Relaxed structures from a DFT study of CCHCHCHC(C)O adsorbed on Ir(211)

They can include metastable forms and reference structures, such as a clean host or a free molecule. Learned potentials proposed many of the starting structures, and made any amorphous part.

A slab (C6H3Ir72O), relaxed in rev-vdW-DF2 with the first 36 atoms held:
82
Lattice="10.5678 0 0 -2.1136 10.3543 0 0 0 25" pbc="T T F"
Ir 9.511 0.863 6
Ir 7.397 2.589 6
Ir 5.284 4.314 6
Ir 3.17 6.04 6
Ir 1.057 7.766 6
Ir -1.057 9.492 6
Ir 3.523 0 6.788
Ir 1.409 1.726 6.788
Ir -0.705 3.451 6.788
Ir 7.75 5.177 6.788
Ir 5.636 6.903 6.788
Ir 3.523 8.629 6.788
Ir 5.988 0.863 7.575
Ir 3.875 2.589 7.575
Ir 1.761 4.314 7.575
Ir -0.352 6.04 7.575
Ir 8.102 7.766 7.575
Ir 5.988 9.492 7.575
Ir 0 0 8.363
Ir 8.454 1.726 8.363
Ir 6.341 3.451 8.363
Ir 4.227 5.177 8.363
Ir 2.114 6.903 8.363
Ir 0 8.629 8.363
Ir 2.466 0.863 9.151
Ir 0.352 2.589 9.151
Ir 8.806 4.314 9.151
Ir 6.693 6.04 9.151
Ir 4.579 7.766 9.151
Ir 2.466 9.492 9.151
Ir 7.045 0 9.938
Ir 4.932 1.726 9.938
Ir 2.818 3.451 9.938
Ir 0.705 5.177 9.938
Ir -1.409 6.903 9.938
Ir 7.045 8.629 9.938
Ir 9.507 0.844 10.702
Ir 7.39 2.565 10.705
Ir 5.262 4.307 10.708
Ir 3.152 6.027 10.708
Ir 1.044 7.751 10.72
Ir -1.062 9.482 10.72
Ir 1.397 1.703 11.464
Ir 9.839 3.426 11.459
Ir 7.734 5.165 11.459
Ir 5.632 6.87 11.491
Ir 3.508 8.608 11.457
Ir 1.391 10.329 11.457
Ir 8.118 7.777 12.25
Ir 5.996 9.491 12.232
Ir 5.986 0.875 12.272
Ir 3.885 2.579 12.27
Ir 1.769 4.328 12.255
Ir -0.372 6.053 12.272
Ir 8.487 1.682 13.103
Ir 6.315 3.42 13.088
Ir 4.185 5.205 13.13
Ir 2.105 6.917 13.143
Ir -2.106 10.339 13.149
Ir 0.003 8.634 13.162
Ir 2.491 0.86 13.793
Ir 0.347 2.562 13.777
Ir 4.522 7.764 13.768
Ir 2.466 9.514 13.793
Ir 8.847 4.243 13.861
Ir 6.632 6.004 13.941
Ir 2.746 3.402 14.502
Ir 0.68 5.077 14.505
Ir 4.915 10.26 14.498
Ir 4.927 1.714 14.587
Ir -1.327 6.852 14.591
Ir 6.965 8.635 14.56
C 7.028 4.2 14.788
C 7.432 6.971 15.541
C 6.662 3.694 16.089
O 5.851 2.677 16.17
C 8.052 6.595 16.76
C 7.234 4.203 17.292
H 8.471 7.429 17.334
C 7.905 5.39 17.517
H 7.12 3.534 18.15
H 8.34 5.468 18.518

A slab (C6H3Ir72O), relaxed in rev-vdW-DF2 with the first 36 atoms held:
82
Lattice="10.5678 0 0 -2.1136 10.3543 0 0 0 25" pbc="T T F"
Ir 9.511 0.863 6
Ir 7.397 2.589 6
Ir 5.284 4.314 6
Ir 3.17 6.04 6
Ir 1.057 7.766 6
Ir -1.057 9.492 6
Ir 3.523 0 6.788
Ir 1.409 1.726 6.788
Ir -0.705 3.451 6.788
Ir 7.75 5.177 6.788
Ir 5.636 6.903 6.788
Ir 3.523 8.629 6.788
Ir 5.988 0.863 7.575
Ir 3.875 2.589 7.575
Ir 1.761 4.314 7.575
Ir -0.352 6.04 7.575
Ir 8.102 7.766 7.575
Ir 5.988 9.492 7.575
Ir 0 0 8.363
Ir 8.454 1.726 8.363
Ir 6.341 3.451 8.363
Ir 4.227 5.177 8.363
Ir 2.114 6.903 8.363
Ir 0 8.629 8.363
Ir 2.466 0.863 9.151
Ir 0.352 2.589 9.151
Ir 8.806 4.314 9.151
Ir 6.693 6.04 9.151
Ir 4.579 7.766 9.151
Ir 2.466 9.492 9.151
Ir 7.045 0 9.938
Ir 4.932 1.726 9.938
Ir 2.818 3.451 9.938
Ir 0.705 5.177 9.938
Ir -1.409 6.903 9.938
Ir 7.045 8.629 9.938
Ir 9.51 0.838 10.709
Ir 7.39 2.574 10.706
Ir 5.26 4.309 10.696
Ir 3.16 6.035 10.698
Ir 1.054 7.76 10.712
Ir -1.059 9.479 10.702
Ir 1.387 1.701 11.47
Ir 9.85 3.438 11.462
Ir 7.742 5.163 11.467
Ir 5.626 6.872 11.482
Ir 3.507 8.605 11.464
Ir 1.391 10.329 11.46
Ir 1.757 4.342 12.24
Ir 8.122 7.766 12.243
Ir 5.994 0.865 12.265
Ir 3.882 2.593 12.256
Ir -0.359 6.031 12.256
Ir 5.99 9.5 12.274
Ir 6.289 3.43 13.038
Ir 8.455 1.663 13.104
Ir 4.176 5.199 13.11
Ir -2.081 10.305 13.119
Ir 2.11 6.913 13.153
Ir 0.009 8.624 13.157
Ir 2.479 0.853 13.792
Ir 4.574 7.75 13.798
Ir 2.463 9.488 13.789
Ir 0.4 2.555 13.876
Ir 6.648 6.023 13.916
Ir 8.785 4.285 14.018
Ir 2.759 3.4 14.495
Ir 0.687 5.151 14.512
Ir 9.134 6.875 14.514
Ir 7.005 8.539 14.502
Ir 4.899 1.723 14.594
Ir 4.88 10.295 14.559
C 9.204 2.456 14.811
C 6.906 4.221 14.822
C 6.11 3.439 15.757
C 8.857 1.802 16.107
C 7.469 1.208 16.22
H 5.303 4.013 16.228
C 6.293 2.114 16.288
O 9.678 1.666 16.998
H 7.468 0.522 17.082
H 5.634 1.899 17.138

A slab (C6H3Ir72O), relaxed in rev-vdW-DF2 with the first 36 atoms held:
82
Lattice="10.5678 0 0 -2.1136 10.3543 0 0 0 25" pbc="T T F"
Ir 9.511 0.863 6
Ir 7.397 2.589 6
Ir 5.284 4.314 6
Ir 3.17 6.04 6
Ir 1.057 7.766 6
Ir -1.057 9.492 6
Ir 3.523 0 6.788
Ir 1.409 1.726 6.788
Ir -0.705 3.451 6.788
Ir 7.75 5.177 6.788
Ir 5.636 6.903 6.788
Ir 3.523 8.629 6.788
Ir 5.988 0.863 7.575
Ir 3.875 2.589 7.575
Ir 1.761 4.314 7.575
Ir -0.352 6.04 7.575
Ir 8.102 7.766 7.575
Ir 5.988 9.492 7.575
Ir 0 0 8.363
Ir 8.454 1.726 8.363
Ir 6.341 3.451 8.363
Ir 4.227 5.177 8.363
Ir 2.114 6.903 8.363
Ir 0 8.629 8.363
Ir 2.466 0.863 9.151
Ir 0.352 2.589 9.151
Ir 8.806 4.314 9.151
Ir 6.693 6.04 9.151
Ir 4.579 7.766 9.151
Ir 2.466 9.492 9.151
Ir 7.045 0 9.938
Ir 4.932 1.726 9.938
Ir 2.818 3.451 9.938
Ir 0.705 5.177 9.938
Ir -1.409 6.903 9.938
Ir 7.045 8.629 9.938
Ir 9.492 0.854 10.7
Ir 7.39 2.581 10.712
Ir 5.28 4.309 10.697
Ir 3.171 6.018 10.697
Ir 1.052 7.753 10.699
Ir -1.079 9.481 10.695
Ir 1.395 1.701 11.478
Ir 9.84 3.429 11.457
Ir 7.728 5.158 11.463
Ir 5.61 6.891 11.482
Ir 3.515 8.622 11.476
Ir 1.404 10.343 11.466
Ir 3.905 2.601 12.237
Ir 5.98 0.849 12.261
Ir 1.765 4.329 12.257
Ir -0.342 6.039 12.257
Ir 8.102 7.768 12.262
Ir 5.987 9.49 12.284
Ir 10.519 0.044 13.05
Ir 2.111 6.86 13.043
Ir -0.061 8.618 13.048
Ir 6.345 3.457 13.144
Ir 4.255 5.14 13.119
Ir 8.438 1.729 13.17
Ir 0.332 2.616 13.788
Ir 8.798 4.278 13.775
Ir 6.654 6.047 13.795
Ir 2.411 0.916 13.873
Ir 4.581 7.747 13.929
Ir 2.363 9.473 14.092
Ir 4.895 1.699 14.515
Ir 2.778 3.389 14.495
Ir 9.076 6.738 14.53
Ir 4.878 10.345 14.525
Ir 0.728 5.161 14.607
Ir 7.07 8.625 14.582
C 2.738 7.628 14.835
C 0.406 9.527 14.828
C -0.61 8.824 15.628
C 2.118 6.707 15.776
O -1.795 9.383 15.804
C -0.412 7.499 16.223
H 2.832 6.041 16.274
C 0.784 6.64 16.313
H -1.108 7.335 17.057
H 0.721 5.969 17.177

A slab (C6H3Ir72O), relaxed in rev-vdW-DF2 with the first 36 atoms held:
82
Lattice="10.5678 0 0 -2.1136 10.3543 0 0 0 25" pbc="T T F"
Ir 9.511 0.863 6
Ir 7.397 2.589 6
Ir 5.284 4.314 6
Ir 3.17 6.04 6
Ir 1.057 7.766 6
Ir -1.057 9.492 6
Ir 3.523 0 6.788
Ir 1.409 1.726 6.788
Ir -0.705 3.451 6.788
Ir 7.75 5.177 6.788
Ir 5.636 6.903 6.788
Ir 3.523 8.629 6.788
Ir 5.988 0.863 7.575
Ir 3.875 2.589 7.575
Ir 1.761 4.314 7.575
Ir -0.352 6.04 7.575
Ir 8.102 7.766 7.575
Ir 5.988 9.492 7.575
Ir 0 0 8.363
Ir 8.454 1.726 8.363
Ir 6.341 3.451 8.363
Ir 4.227 5.177 8.363
Ir 2.114 6.903 8.363
Ir 0 8.629 8.363
Ir 2.466 0.863 9.151
Ir 0.352 2.589 9.151
Ir 8.806 4.314 9.151
Ir 6.693 6.04 9.151
Ir 4.579 7.766 9.151
Ir 2.466 9.492 9.151
Ir 7.045 0 9.938
Ir 4.932 1.726 9.938
Ir 2.818 3.451 9.938
Ir 0.705 5.177 9.938
Ir -1.409 6.903 9.938
Ir 7.045 8.629 9.938
Ir 9.5 0.859 10.717
Ir 7.378 2.572 10.711
Ir 5.272 4.3 10.716
Ir 3.164 6.033 10.711
Ir 1.046 7.744 10.71
Ir -1.062 9.477 10.71
Ir 1.405 1.719 11.451
Ir 9.856 3.427 11.459
Ir 7.723 5.157 11.458
Ir 5.617 6.884 11.472
Ir 3.513 8.607 11.484
Ir 1.385 10.33 11.466
Ir 1.772 4.316 12.247
Ir 6 9.495 12.242
Ir 6.012 0.851 12.293
Ir 3.878 2.595 12.258
Ir -0.35 6.051 12.251
Ir 8.091 7.78 12.263
Ir 8.427 1.754 13.103
Ir 6.335 3.449 13.145
Ir 0.009 8.594 13.109
Ir 8.415 10.313 13.115
Ir 4.227 5.176 13.167
Ir 2.112 6.905 13.164
Ir 8.802 4.308 13.783
Ir 6.705 5.989 13.769
Ir 2.405 9.498 13.78
Ir 2.462 0.842 13.902
Ir 0.315 2.623 13.872
Ir 4.502 7.688 13.869
Ir 4.854 1.682 14.507
Ir 2.797 3.439 14.518
Ir 0.648 5.13 14.5
Ir 9.112 6.829 14.505
Ir 7.022 0.08 14.586
Ir 7.07 8.567 14.6
C 0.629 0.854 14.798
C 5.265 8.539 15.495
C 0.145 0.476 16.165
C 7.419 9.855 16.267
C 8.174 0.103 16.537
C 4.986 9.499 16.53
H 8.088 1.038 17.099
H 7.672 9.175 17.101
O 0.685 0.887 17.176
H 4.092 9.526 17.153
